Relaxed structures from a DFT study of interstitial B at the 1/2⟨110⟩ 60° dislocation in Cu (Fm-3m)

They can include metastable forms and reference structures, such as a clean host or a free molecule. Learned potentials proposed many of the starting structures, and made any amorphous part.

The defect in the dipole's cell (BCu630), relaxed in PBEsol with the first 417 atoms held:
631
Lattice="38.3183 0 -0.6299 1.134 24.7042 0.6525 0 0 7.559" pbc="T T T"
Cu 37.302 9.267 -0.253
Cu 34.447 11.239 -0.177
Cu 31.819 0.883 -0.057
Cu 28.772 2.868 -0.083
Cu 25.798 4.902 -0.086
Cu 21.376 4.965 -0.121
Cu 16.905 5.121 -0.135
Cu 22.924 6.986 -0.073
Cu 27.272 6.958 -0.053
Cu 31.613 7.018 -0.056
Cu 18.603 7.118 -0.092
Cu 35.933 7.139 -0.117
Cu 33.022 9.123 -0.106
Cu 30.176 11.139 -0.064
Cu 31.607 13.244 -0.091
Cu 36.321 1.027 0.007
Cu 33.232 2.956 -0.027
Cu 37.722 3.107 0.033
Cu 30.205 4.933 -0.049
Cu 34.618 5.036 -0.019
Cu 28.729 9.04 -0.048
Cu 20.152 9.137 -0.045
Cu 1.882 7.311 0.271
Cu 33.239 19.514 0.436
Cu 34.638 21.572 0.59
Cu 36.044 23.65 0.636
Cu 2.519 1.179 0.718
Cu 0.779 5.183 0.729
Cu 37.773 19.651 0.664
Cu 39.147 21.733 0.676
Cu 3.948 3.23 0.837
Cu 36.519 17.538 0.844
Cu 7.054 1.239 0.867
Cu 38.01 13.446 0.908
Cu 11.574 1.232 0.953
Cu 8.514 3.272 1.002
Cu 5.376 5.264 1.049
Cu 36.582 11.314 0.997
Cu 35.155 15.408 1.004
Cu 13.071 3.241 1.051
Cu 19.151 5.034 1.129
Cu 14.624 5.216 1.125
Cu 9.965 5.306 1.124
Cu 38.073 7.225 1.056
Cu 35.164 9.186 1.094
Cu 33.741 13.292 1.095
Cu 29.57 0.842 1.157
Cu 34.068 0.947 1.237
Cu 31.001 2.902 1.207
Cu 23.59 4.921 1.154
Cu 28.002 4.907 1.194
Cu 32.408 4.977 1.225
Cu 20.756 7.04 1.176
Cu 25.098 6.959 1.198
Cu 29.444 6.98 1.209
Cu 33.777 7.071 1.185
Cu 16.478 7.215 1.163
Cu 8.213 7.37 1.197
Cu 12.332 7.409 1.169
Cu 26.582 9.021 1.222
Cu 30.876 9.075 1.191
Cu 18.027 9.23 1.212
Cu 13.807 9.441 1.219
Cu 9.595 9.493 1.25
Cu 32.311 11.181 1.15
Cu 35.471 3.026 1.258
Cu 36.843 5.107 1.274
Cu 5.38 9.435 1.33
Cu 6.79 11.538 1.327
Cu 15.279 11.455 1.26
Cu 11.032 11.574 1.276
Cu 8.23 13.638 1.325
Cu 12.496 13.624 1.302
Cu 9.696 15.72 1.333
Cu 6.839 17.767 1.347
Cu 3.883 19.775 1.335
Cu 2.234 23.81 1.326
Cu 4.005 7.338 1.35
Cu 2.533 11.462 1.442
Cu 3.964 13.57 1.393
Cu 1.111 15.571 1.445
Cu 5.401 15.675 1.358
Cu 2.503 17.683 1.365
Cu 11.186 17.778 1.36
Cu 8.288 19.837 1.367
Cu 12.703 19.811 1.406
Cu 5.296 21.849 1.355
Cu 9.753 21.882 1.421
Cu 6.732 23.905 1.412
Cu 1.119 9.351 1.524
Cu 11.227 23.913 1.505
Cu 0.26 1.11 1.93
Cu 35.528 19.575 1.856
Cu 36.899 21.653 1.904
Cu 33.785 23.576 1.852
Cu 38.3 23.733 1.927
Cu 1.669 3.186 1.986
Cu 38.663 17.619 2.031
Cu 4.785 1.219 2.052
Cu 9.318 1.248 2.18
Cu 13.827 1.177 2.232
Cu 6.231 3.251 2.2
Cu 3.078 5.236 2.17
Cu 38.716 11.397 2.162
Cu 37.29 15.494 2.156
Cu 34.39 17.446 2.242
Cu 15.343 3.156 2.32
Cu 10.794 3.279 2.294
Cu 37.302 9.267 2.267
Cu 34.447 11.239 2.343
Cu 35.876 13.363 2.262
Cu 28.772 2.868 2.437
Cu 25.798 4.902 2.434
Cu 21.376 4.965 2.399
Cu 16.905 5.121 2.384
Cu 7.662 5.286 2.365
Cu 12.299 5.29 2.387
Cu 22.924 6.986 2.447
Cu 18.603 7.118 2.427
Cu 35.933 7.139 2.403
Cu 14.389 7.326 2.424
Cu 10.282 7.41 2.438
Cu 33.022 9.123 2.414
Cu 31.607 13.244 2.429
Cu 33.018 15.344 2.383
Cu 31.819 0.883 2.463
Cu 36.321 1.027 2.526
Cu 33.232 2.956 2.492
Cu 30.205 4.933 2.47
Cu 34.618 5.036 2.501
Cu 27.272 6.958 2.466
Cu 31.613 7.018 2.463
Cu 6.117 7.343 2.503
Cu 28.729 9.04 2.472
Cu 20.152 9.137 2.475
Cu 15.915 9.339 2.473
Cu 7.49 9.461 2.54
Cu 11.7 9.499 2.49
Cu 30.176 11.139 2.456
Cu 13.156 11.537 2.525
Cu 37.722 3.107 2.552
Cu 4.665 11.505 2.634
Cu 8.911 11.566 2.556
Cu 6.098 13.609 2.611
Cu 10.362 13.648 2.569
Cu 7.548 15.706 2.6
Cu 11.843 15.705 2.593
Cu 4.669 17.732 2.61
Cu 9.011 17.784 2.611
Cu 1.675 19.72 2.579
Cu 6.086 19.815 2.609
Cu 10.493 19.836 2.647
Cu 3.066 21.799 2.589
Cu 7.524 21.876 2.647
Cu 4.482 23.87 2.623
Cu 3.256 9.406 2.669
Cu 1.828 13.517 2.715
Cu 3.254 15.63 2.651
Cu 11.98 21.866 2.709
Cu 8.982 23.918 2.724
Cu 1.882 7.311 2.79
Cu 13.468 23.881 2.791
Cu 33.239 19.514 2.956
Cu 34.638 21.572 3.11
Cu 2.519 1.179 3.238
Cu 0.779 5.183 3.249
Cu 37.773 19.651 3.183
Cu 39.147 21.733 3.195
Cu 36.044 23.65 3.156
Cu 7.054 1.239 3.387
Cu 3.948 3.23 3.357
Cu 38.01 13.446 3.427
Cu 36.519 17.538 3.364
Cu 11.574 1.232 3.472
Cu 8.514 3.272 3.521
Cu 36.582 11.314 3.517
Cu 35.155 15.408 3.524
Cu 13.071 3.241 3.571
Cu 19.151 5.034 3.649
Cu 14.624 5.216 3.644
Cu 5.376 5.264 3.569
Cu 9.965 5.306 3.644
Cu 38.073 7.225 3.576
Cu 35.164 9.186 3.614
Cu 33.741 13.292 3.615
Cu 29.57 0.842 3.676
Cu 31.001 2.902 3.727
Cu 23.59 4.921 3.674
Cu 28.002 4.907 3.713
Cu 32.408 4.977 3.744
Cu 20.756 7.04 3.696
Cu 25.098 6.959 3.718
Cu 29.444 6.98 3.729
Cu 33.777 7.071 3.705
Cu 16.478 7.215 3.683
Cu 8.213 7.37 3.717
Cu 12.332 7.409 3.689
Cu 26.582 9.021 3.741
Cu 30.876 9.075 3.711
Cu 18.027 9.23 3.732
Cu 13.807 9.441 3.739
Cu 32.311 11.181 3.669
Cu 34.068 0.947 3.757
Cu 35.471 3.026 3.777
Cu 36.843 5.107 3.793
Cu 5.38 9.435 3.849
Cu 9.595 9.493 3.769
Cu 6.79 11.538 3.847
Cu 15.279 11.455 3.779
Cu 11.032 11.574 3.796
Cu 8.23 13.638 3.844
Cu 12.496 13.624 3.822
Cu 2.234 23.81 3.846
Cu 4.005 7.338 3.87
Cu 3.964 13.57 3.913
Cu 5.401 15.675 3.878
Cu 9.696 15.72 3.853
Cu 2.503 17.683 3.885
Cu 6.839 17.767 3.866
Cu 11.186 17.778 3.88
Cu 3.883 19.775 3.854
Cu 8.288 19.837 3.887
Cu 12.703 19.811 3.925
Cu 5.296 21.849 3.875
Cu 9.753 21.882 3.941
Cu 6.732 23.905 3.932
Cu 1.119 9.351 4.043
Cu 2.533 11.462 3.961
Cu 1.111 15.571 3.965
Cu 11.227 23.913 4.024
Cu 0.26 1.11 4.449
Cu 35.528 19.575 4.376
Cu 36.899 21.653 4.424
Cu 33.785 23.576 4.372
Cu 38.3 23.733 4.447
Cu 1.669 3.186 4.505
Cu 38.663 17.619 4.55
Cu 4.785 1.219 4.571
Cu 9.318 1.248 4.7
Cu 6.231 3.251 4.719
Cu 3.078 5.236 4.69
Cu 38.716 11.397 4.681
Cu 37.29 15.494 4.676
Cu 13.827 1.177 4.751
Cu 15.343 3.156 4.84
Cu 10.794 3.279 4.814
Cu 37.302 9.267 4.786
Cu 35.876 13.363 4.781
Cu 34.39 17.446 4.762
Cu 21.376 4.965 4.919
Cu 16.905 5.121 4.904
Cu 7.662 5.286 4.885
Cu 12.299 5.29 4.907
Cu 18.603 7.118 4.947
Cu 35.933 7.139 4.922
Cu 14.389 7.326 4.943
Cu 33.022 9.123 4.934
Cu 34.447 11.239 4.862
Cu 31.607 13.244 4.948
Cu 33.018 15.344 4.902
Cu 31.819 0.883 4.982
Cu 36.321 1.027 5.046
Cu 28.772 2.868 4.956
Cu 33.232 2.956 5.012
Cu 25.798 4.902 4.953
Cu 30.205 4.933 4.99
Cu 34.618 5.036 5.02
Cu 22.924 6.986 4.966
Cu 27.272 6.958 4.986
Cu 31.613 7.018 4.983
Cu 6.117 7.343 5.022
Cu 10.282 7.41 4.958
Cu 28.729 9.04 4.992
Cu 20.152 9.137 4.994
Cu 15.915 9.339 4.992
Cu 11.7 9.499 5.01
Cu 30.176 11.139 4.975
Cu 13.156 11.537 5.045
Cu 37.722 3.107 5.072
Cu 7.49 9.461 5.06
Cu 8.911 11.566 5.076
Cu 6.098 13.609 5.131
Cu 10.362 13.648 5.089
Cu 7.548 15.706 5.12
Cu 11.843 15.705 5.113
Cu 4.669 17.732 5.129
Cu 9.011 17.784 5.13
Cu 1.675 19.72 5.099
Cu 6.086 19.815 5.129
Cu 3.066 21.799 5.109
Cu 4.482 23.87 5.142
Cu 3.256 9.406 5.188
Cu 4.665 11.505 5.153
Cu 1.828 13.517 5.234
Cu 3.254 15.63 5.17
Cu 10.493 19.836 5.167
Cu 7.524 21.876 5.167
Cu 11.98 21.866 5.229
Cu 8.982 23.918 5.244
Cu 1.882 7.311 5.31
Cu 13.468 23.881 5.311
Cu 33.239 19.514 5.476
Cu 34.638 21.571 5.63
Cu 37.773 19.651 5.703
Cu 39.147 21.733 5.715
Cu 36.044 23.65 5.675
Cu 2.519 1.179 5.758
Cu 0.779 5.183 5.768
Cu 7.054 1.239 5.907
Cu 3.948 3.23 5.877
Cu 38.01 13.446 5.947
Cu 36.519 17.538 5.883
Cu 11.574 1.232 5.992
Cu 8.514 3.272 6.041
Cu 36.582 11.314 6.036
Cu 35.155 15.408 6.043
Cu 13.071 3.241 6.09
Cu 5.376 5.264 6.088
Cu 38.073 7.225 6.096
Cu 35.164 9.186 6.133
Cu 33.741 13.292 6.134
Cu 29.57 0.842 6.196
Cu 31.001 2.902 6.247
Cu 23.59 4.921 6.194
Cu 28.002 4.907 6.233
Cu 19.151 5.034 6.168
Cu 14.624 5.216 6.164
Cu 9.965 5.306 6.164
Cu 20.756 7.04 6.215
Cu 25.098 6.959 6.237
Cu 29.444 6.98 6.249
Cu 33.777 7.071 6.224
Cu 16.478 7.215 6.202
Cu 8.213 7.37 6.236
Cu 12.332 7.409 6.209
Cu 30.876 9.075 6.231
Cu 32.311 11.181 6.189
Cu 34.068 0.947 6.277
Cu 35.471 3.026 6.297
Cu 32.408 4.977 6.264
Cu 36.843 5.107 6.313
Cu 26.582 9.021 6.261
Cu 18.027 9.23 6.251
Cu 13.807 9.441 6.258
Cu 9.595 9.493 6.289
Cu 15.279 11.455 6.299
Cu 11.032 11.574 6.316
Cu 12.496 13.624 6.342
Cu 4.005 7.338 6.389
Cu 5.38 9.435 6.369
Cu 6.79 11.538 6.367
Cu 3.964 13.57 6.433
Cu 8.23 13.638 6.364
Cu 5.401 15.675 6.397
Cu 9.696 15.72 6.373
Cu 2.503 17.683 6.404
Cu 6.839 17.767 6.386
Cu 11.186 17.778 6.4
Cu 3.883 19.775 6.374
Cu 8.288 19.837 6.406
Cu 12.703 19.811 6.445
Cu 5.296 21.849 6.395
Cu 2.234 23.81 6.365
Cu 2.533 11.462 6.481
Cu 1.111 15.571 6.484
Cu 9.753 21.882 6.461
Cu 6.732 23.905 6.452
Cu 11.227 23.913 6.544
Cu 1.119 9.351 6.563
Cu 35.528 19.575 6.895
Cu 36.899 21.653 6.944
Cu 33.785 23.576 6.892
Cu 0.26 1.11 6.969
Cu 1.669 3.186 7.025
Cu 38.3 23.733 6.966
Cu 4.785 1.219 7.091
Cu 38.663 17.619 7.07
Cu 9.318 1.248 7.22
Cu 6.231 3.251 7.239
Cu 3.078 5.236 7.209
Cu 38.716 11.397 7.201
Cu 37.29 15.494 7.196
Cu 13.827 1.177 7.271
Cu 10.794 3.279 7.334
Cu 35.876 13.363 7.301
Cu 34.39 17.446 7.281
Cu 15.343 3.156 7.359
Cu 7.662 5.286 7.405
Cu 12.299 5.29 7.426
Cu 33.018 15.344 7.422
Cu 6.117 7.343 7.542
Cu 14.389 7.326 7.463
Cu 10.282 7.41 7.478
Cu 15.915 9.339 7.512
Cu 11.7 9.499 7.53
Cu 7.49 9.461 7.58
Cu 13.156 11.537 7.565
Cu 8.911 11.566 7.595
Cu 10.362 13.648 7.61
Cu 7.548 15.706 7.64
Cu 11.843 15.705 7.633
Cu 4.669 17.732 7.649
Cu 1.675 19.72 7.619
Cu 6.086 19.815 7.648
Cu 3.066 21.799 7.628
Cu 3.256 9.406 7.708
Cu 4.665 11.505 7.673
Cu 6.098 13.609 7.651
Cu 3.254 15.63 7.69
Cu 9.011 17.784 7.651
Cu 10.493 19.836 7.686
Cu 7.524 21.876 7.688
Cu 11.98 21.866 7.75
Cu 4.482 23.87 7.662
Cu 1.828 13.517 7.754
Cu 8.982 23.918 7.763
Cu 13.468 23.881 7.83
Cu 18.338 0.998 -0.258
Cu 22.829 0.829 -0.231
Cu 27.314 0.822 -0.154
Cu 19.855 2.968 -0.183
Cu 24.314 2.862 -0.147
Cu 24.434 9.025 -0.037
Cu 25.913 11.087 -0.018
Cu 21.644 11.16 -0.004
Cu 23.117 13.18 0.03
Cu 27.36 13.182 -0.013
Cu 28.781 15.284 -0.004
Cu 30.17 17.393 0.02
Cu 24.582 15.206 0.058
Cu 26.002 17.337 0.092
Cu 28.701 19.46 0.189
Cu 19.175 19.61 0.278
Cu 25.528 21.439 0.256
Cu 20.887 21.614 0.324
Cu 22.473 23.515 0.308
Cu 30.101 21.499 0.386
Cu 26.984 23.484 0.39
Cu 31.529 23.533 0.528
Cu 20.592 0.899 1.007
Cu 16.083 1.097 0.99
Cu 25.071 0.816 1.06
Cu 22.089 2.901 1.09
Cu 26.542 2.857 1.142
Cu 17.606 3.063 1.067
Cu 22.288 9.067 1.22
Cu 28.044 11.107 1.223
Cu 29.482 13.206 1.215
Cu 30.895 15.305 1.203
Cu 32.278 17.396 1.157
Cu 23.779 11.102 1.252
Cu 19.52 11.252 1.256
Cu 25.245 13.153 1.274
Cu 20.993 13.276 1.293
Cu 16.755 13.471 1.299
Cu 22.458 15.301 1.322
Cu 26.679 15.254 1.292
Cu 18.247 15.493 1.344
Cu 13.984 15.654 1.338
Cu 28.069 17.378 1.335
Cu 23.937 17.285 1.373
Cu 19.799 17.519 1.389
Cu 15.5 17.679 1.389
Cu 26.414 19.431 1.397
Cu 21.657 19.538 1.524
Cu 30.972 19.481 1.525
Cu 17.057 19.697 1.474
Cu 23.246 21.464 1.459
Cu 18.654 21.683 1.546
Cu 14.201 21.828 1.476
Cu 27.821 21.471 1.572
Cu 24.732 23.48 1.607
Cu 20.207 23.644 1.602
Cu 15.707 23.824 1.557
Cu 29.257 23.508 1.712
Cu 32.375 21.522 1.751
Cu 22.833 0.842 2.287
Cu 18.338 1.005 2.262
Cu 19.857 2.968 2.337
Cu 27.318 0.825 2.365
Cu 24.316 2.867 2.371
Cu 24.434 9.026 2.482
Cu 25.914 11.084 2.501
Cu 21.645 11.164 2.513
Cu 17.399 11.352 2.517
Cu 23.115 13.193 2.542
Cu 27.364 13.177 2.508
Cu 28.786 15.281 2.513
Cu 30.178 17.389 2.532
Cu 18.874 13.37 2.558
Cu 14.629 13.561 2.56
Cu 24.573 15.227 2.576
Cu 20.353 15.387 2.6
Cu 16.121 15.585 2.601
Cu 25.982 17.346 2.617
Cu 21.861 17.403 2.648
Cu 13.347 17.739 2.633
Cu 24.082 19.426 2.599
Cu 17.667 17.612 2.651
Cu 28.736 19.461 2.69
Cu 19.393 19.611 2.741
Cu 14.88 19.764 2.693
Cu 25.547 21.44 2.784
Cu 20.969 21.559 2.818
Cu 16.418 21.77 2.764
Cu 22.48 23.537 2.836
Cu 17.949 23.746 2.841
Cu 30.113 21.504 2.902
Cu 26.993 23.491 2.91
Cu 31.532 23.535 3.046
Cu 20.595 0.896 3.532
Cu 16.083 1.097 3.513
Cu 25.074 0.828 3.58
Cu 22.09 2.899 3.612
Cu 17.605 3.063 3.588
Cu 26.543 2.86 3.662
Cu 22.288 9.068 3.738
Cu 28.044 11.107 3.744
Cu 29.482 13.206 3.736
Cu 30.894 15.306 3.725
Cu 32.277 17.397 3.678
Cu 23.778 11.104 3.768
Cu 19.518 11.246 3.775
Cu 25.245 13.151 3.787
Cu 20.99 13.26 3.812
Cu 16.752 13.469 3.818
Cu 22.458 15.272 3.847
Cu 26.684 15.252 3.802
Cu 28.09 17.371 3.839
Cu 18.236 15.486 3.862
Cu 13.984 15.654 3.857
Cu 23.91 17.319 3.886
Cu 19.77 17.498 3.92
Cu 15.507 17.68 3.901
Cu 26.547 19.443 3.879
Cu 17.092 19.695 3.953
Cu 23.292 21.488 3.978
Cu 18.664 21.683 4.031
Cu 14.199 21.829 3.999
Cu 21.808 19.508 4.116
Cu 30.968 19.482 4.05
Cu 27.862 21.497 4.089
Cu 24.742 23.505 4.126
Cu 20.209 23.648 4.102
Cu 15.706 23.825 4.08
Cu 29.273 23.52 4.233
Cu 32.377 21.522 4.271
Cu 22.829 0.831 4.811
Cu 18.338 1 4.781
Cu 27.324 0.835 4.888
Cu 24.314 2.864 4.893
Cu 19.856 2.968 4.856
Cu 24.433 9.027 5.002
Cu 25.912 11.086 5.021
Cu 21.644 11.158 5.034
Cu 17.396 11.347 5.036
Cu 27.36 13.18 5.029
Cu 28.783 15.282 5.036
Cu 24.421 19.458 5.038
Cu 23.116 13.178 5.062
Cu 18.867 13.355 5.077
Cu 14.626 13.557 5.079
Cu 24.583 15.209 5.077
Cu 20.339 15.356 5.121
Cu 16.113 15.576 5.121
Cu 26.024 17.344 5.105
Cu 30.175 17.39 5.056
Cu 21.821 17.326 5.183
Cu 17.634 17.594 5.171
Cu 13.348 17.739 5.151
Cu 28.723 19.462 5.226
Cu 19.24 19.599 5.205
Cu 14.893 19.76 5.205
Cu 25.613 21.513 5.303
Cu 20.891 21.601 5.289
Cu 16.429 21.76 5.28
Cu 30.113 21.505 5.424
Cu 22.481 23.504 5.362
Cu 27.013 23.521 5.434
Cu 17.956 23.734 5.36
Cu 31.534 23.535 5.567
Cu 20.593 0.897 6.047
Cu 16.082 1.094 6.031
Cu 25.059 0.809 6.101
Cu 22.09 2.898 6.131
Cu 17.606 3.06 6.107
B 22.864 18.884 6.062
Cu 26.538 2.854 6.183
Cu 30.894 15.306 6.244
Cu 32.275 17.398 6.199
Cu 22.288 9.066 6.259
Cu 23.777 11.1 6.291
Cu 28.044 11.107 6.263
Cu 19.518 11.245 6.296
Cu 25.242 13.151 6.309
Cu 29.481 13.207 6.255
Cu 20.99 13.257 6.335
Cu 16.752 13.467 6.339
Cu 26.674 15.261 6.326
Cu 22.467 15.249 6.373
Cu 18.236 15.482 6.384
Cu 13.982 15.652 6.377
Cu 23.988 17.231 6.375
Cu 28.082 17.375 6.369
Cu 19.729 17.503 6.448
Cu 15.495 17.674 6.425
Cu 26.489 19.444 6.448
Cu 17.069 19.683 6.484
Cu 23.153 21.289 6.469
Cu 14.202 21.826 6.516
Cu 30.961 19.481 6.571
Cu 21.182 19.596 6.618
Cu 27.845 21.493 6.613
Cu 18.669 21.663 6.562
Cu 24.696 23.446 6.644
Cu 20.208 23.644 6.626
Cu 15.708 23.821 6.598
Cu 32.373 21.521 6.791
Cu 29.268 23.516 6.754
Cu 17.399 11.352 7.557
Cu 18.876 13.373 7.598
Cu 14.627 13.557 7.6
Cu 20.364 15.404 7.636
Cu 16.115 15.576 7.642
Cu 21.907 17.48 7.653
Cu 17.63 17.594 7.703
Cu 13.345 17.739 7.673
Cu 24.125 19.376 7.662
Cu 14.888 19.76 7.727
Cu 16.43 21.759 7.799
Cu 17.956 23.734 7.877

The defect in the perfect supercell (BCu243), relaxed in PBEsol with the first 33 atoms held:
244
Lattice="19.6389 0 1.2598 10.9105 18.5157 1.2598 0 0 7.559" pbc="T T T"
Cu 8.001 2.057 1.26
Cu 5.092 4.115 1.26
Cu 9.456 4.115 1.26
Cu 7.274 4.115 2.52
Cu 4.364 6.172 2.52
Cu 13.093 6.172 2.52
Cu 21.821 6.172 2.52
Cu 18.912 8.229 2.52
Cu 8.001 2.057 3.78
Cu 5.092 4.115 3.78
Cu 9.456 4.115 3.78
Cu 16.729 8.229 3.78
Cu 21.094 8.229 3.78
Cu 18.184 10.287 3.78
Cu 7.274 4.115 5.039
Cu 4.364 6.172 5.039
Cu 13.093 6.172 5.039
Cu 21.821 6.172 5.039
Cu 18.912 8.229 5.039
Cu 8.001 2.057 6.299
Cu 5.092 4.115 6.299
Cu 9.456 4.115 6.299
Cu 16.729 8.229 6.299
Cu 21.094 8.229 6.299
Cu 18.184 10.287 6.299
Cu 7.274 4.115 7.559
Cu 4.364 6.172 7.559
Cu 13.093 6.172 7.559
Cu 21.821 6.172 7.559
Cu 18.912 8.229 7.559
Cu 16.729 8.229 8.819
Cu 21.094 8.229 8.819
Cu 18.184 10.287 8.819
Cu 0.027 0.039 0.004
Cu 2.196 0.003 1.262
Cu 6.552 0.002 1.26
Cu 10.907 0.001 1.259
Cu 15.253 0.038 1.274
Cu 3.642 2.058 1.26
Cu 12.363 2.059 1.259
Cu 16.725 2.078 1.259
Cu 13.818 4.122 1.26
Cu 6.546 6.168 1.26
Cu 10.912 6.165 1.259
Cu 15.273 6.179 1.259
Cu 8.001 8.218 1.261
Cu 12.367 8.222 1.259
Cu 9.459 10.267 1.259
Cu 13.822 10.285 1.259
Cu 10.932 12.306 1.272
Cu 12.409 14.396 1.272
Cu -0.002 -0.001 2.518
Cu 4.375 0.001 2.52
Cu 8.729 0.001 2.519
Cu 13.078 0.009 2.525
Cu 17.444 0.043 2.532
Cu 1.454 2.056 2.518
Cu 5.822 2.059 2.52
Cu 10.181 2.058 2.519
Cu 14.539 2.075 2.523
Cu 18.911 2.074 2.522
Cu 2.91 4.113 2.519
Cu 11.637 4.113 2.519
Cu 15.998 4.13 2.517
Cu 20.367 4.12 2.52
Cu 8.729 6.165 2.52
Cu 17.456 6.179 2.52
Cu 5.818 8.224 2.521
Cu 10.186 8.214 2.517
Cu 14.548 8.231 2.518
Cu 23.273 8.225 2.52
Cu 7.274 10.27 2.524
Cu 11.646 10.269 2.522
Cu 16.004 10.286 2.519
Cu 20.363 10.284 2.52
Cu 24.721 10.272 2.52
Cu 8.74 12.302 2.533
Cu 13.106 12.335 2.523
Cu 17.457 12.344 2.519
Cu 21.81 12.341 2.521
Cu 26.159 12.305 2.526
Cu 10.194 14.393 2.522
Cu 14.566 14.399 2.524
Cu 18.91 14.401 2.519
Cu 23.257 14.398 2.519
Cu 11.679 16.459 2.53
Cu 16.014 16.46 2.518
Cu 20.359 16.459 2.52
Cu 24.686 16.465 2.535
Cu 27.57 14.303 2.61
Cu 29.16 16.56 2.609
Cu 2.196 0.005 3.776
Cu 6.553 0.001 3.78
Cu 10.902 0.003 3.78
Cu 15.262 0.01 3.78
Cu 3.641 2.06 3.779
Cu 12.36 2.063 3.78
Cu 16.719 2.086 3.779
Cu 13.817 4.125 3.78
Cu 18.182 4.128 3.779
Cu 6.546 6.169 3.78
Cu 10.912 6.165 3.779
Cu 15.274 6.179 3.78
Cu 19.639 6.175 3.779
Cu 8.003 8.216 3.78
Cu 12.369 8.219 3.779
Cu 9.466 10.258 3.779
Cu 13.826 10.281 3.779
Cu 22.544 10.284 3.78
Cu 10.923 12.334 3.779
Cu 15.283 12.341 3.779
Cu 19.632 12.343 3.78
Cu 23.99 12.339 3.783
Cu 12.379 14.393 3.778
Cu 16.74 14.401 3.779
Cu 21.081 14.4 3.777
Cu 25.416 14.399 3.794
Cu 13.848 16.457 3.779
Cu 18.185 16.459 3.779
Cu 22.529 16.461 3.784
Cu 26.901 16.468 3.785
Cu 0.026 0.04 5.032
Cu 4.375 0.004 5.038
Cu 8.728 0 5.04
Cu 13.079 0.009 5.036
Cu 17.445 0.042 5.026
Cu 1.465 2.072 5.039
Cu 5.822 2.059 5.039
Cu 10.182 2.058 5.04
Cu 14.539 2.075 5.037
Cu 18.911 2.074 5.035
Cu 2.913 4.119 5.04
Cu 11.637 4.113 5.041
Cu 15.999 4.13 5.042
Cu 20.367 4.12 5.038
Cu 8.729 6.166 5.04
Cu 17.457 6.179 5.039
Cu 5.818 8.224 5.04
Cu 10.187 8.214 5.042
Cu 14.548 8.231 5.04
Cu 23.276 8.231 5.04
Cu 7.274 10.27 5.037
Cu 11.646 10.269 5.036
Cu 16.003 10.286 5.04
Cu 20.364 10.286 5.039
Cu 24.731 10.288 5.041
Cu 8.742 12.301 5.027
Cu 13.107 12.335 5.034
Cu 17.456 12.343 5.04
Cu 21.81 12.343 5.039
Cu 26.187 12.345 5.04
Cu 10.194 14.392 5.033
Cu 14.567 14.399 5.034
Cu 18.91 14.4 5.04
Cu 23.247 14.403 5.04
Cu 27.634 14.391 5.04
Cu 11.679 16.461 5.024
Cu 16.014 16.46 5.041
Cu 20.355 16.459 5.04
Cu 24.717 16.466 5.04
Cu 29.101 16.469 5.038
Cu 2.197 0.007 6.298
Cu 6.551 0.001 6.3
Cu 10.907 0.001 6.301
Cu 15.253 0.038 6.286
Cu 3.644 2.06 6.299
Cu 12.363 2.059 6.301
Cu 16.726 2.077 6.3
Cu 13.818 4.122 6.3
Cu 18.184 4.126 6.298
Cu 6.545 6.167 6.299
Cu 10.912 6.165 6.3
Cu 15.274 6.179 6.3
Cu 19.639 6.176 6.299
Cu 8.001 8.217 6.299
Cu 12.368 8.222 6.3
Cu 9.46 10.266 6.3
Cu 13.822 10.286 6.3
Cu 22.544 10.286 6.299
Cu 10.932 12.306 6.285
Cu 15.278 12.343 6.3
Cu 19.634 12.342 6.298
Cu 23.989 12.341 6.297
Cu 12.409 14.395 6.284
Cu 16.736 14.401 6.299
Cu 21.081 14.4 6.301
Cu 25.416 14.4 6.288
Cu 13.838 16.462 6.299
Cu 18.186 16.459 6.3
Cu 22.529 16.461 6.295
Cu 26.901 16.466 6.296
Cu 27.574 14.3 7.469
Cu 24.687 16.464 7.546
Cu 29.165 16.557 7.468
Cu 4.375 0.003 7.56
Cu 8.728 0.002 7.56
Cu 13.089 0.002 7.559
Cu 17.453 0.029 7.558
Cu 1.465 2.072 7.559
Cu 5.823 2.058 7.559
Cu 10.181 2.059 7.559
Cu 14.542 2.075 7.559
Cu 18.913 2.074 7.558
Cu 2.913 4.119 7.559
Cu 11.638 4.113 7.559
Cu 16 4.128 7.559
Cu 20.367 4.122 7.559
Cu 8.729 6.167 7.559
Cu 17.457 6.177 7.559
Cu 5.818 8.222 7.559
Cu 10.185 8.216 7.559
Cu 14.548 8.232 7.559
Cu 23.272 8.225 7.559
Cu 7.273 10.27 7.56
Cu 11.643 10.269 7.559
Cu 16.004 10.285 7.559
Cu 20.362 10.286 7.559
Cu 24.72 10.272 7.559
Cu 8.733 12.315 7.559
Cu 13.096 12.343 7.558
Cu 17.457 12.342 7.559
Cu 21.81 12.341 7.558
Cu 26.158 12.305 7.555
Cu 10.31 14.313 7.556
Cu 14.566 14.403 7.558
Cu 18.908 14.4 7.56
Cu 23.257 14.398 7.56
Cu 11.665 16.466 7.558
Cu 16.012 16.46 7.56
Cu 20.361 16.459 7.559
Cu 18.184 4.127 8.819
Cu 19.64 6.177 8.819
Cu 22.542 10.284 8.819
Cu 15.278 12.343 8.817
Cu 19.634 12.343 8.818
Cu 23.988 12.337 8.82
Cu 16.734 14.401 8.819
Cu 21.083 14.399 8.818
Cu 25.431 14.394 8.819
B 28.367 15.43 8.818
Cu 13.838 16.462 8.817
Cu 18.188 16.459 8.818
Cu 22.529 16.457 8.82
Cu 26.786 16.547 8.822
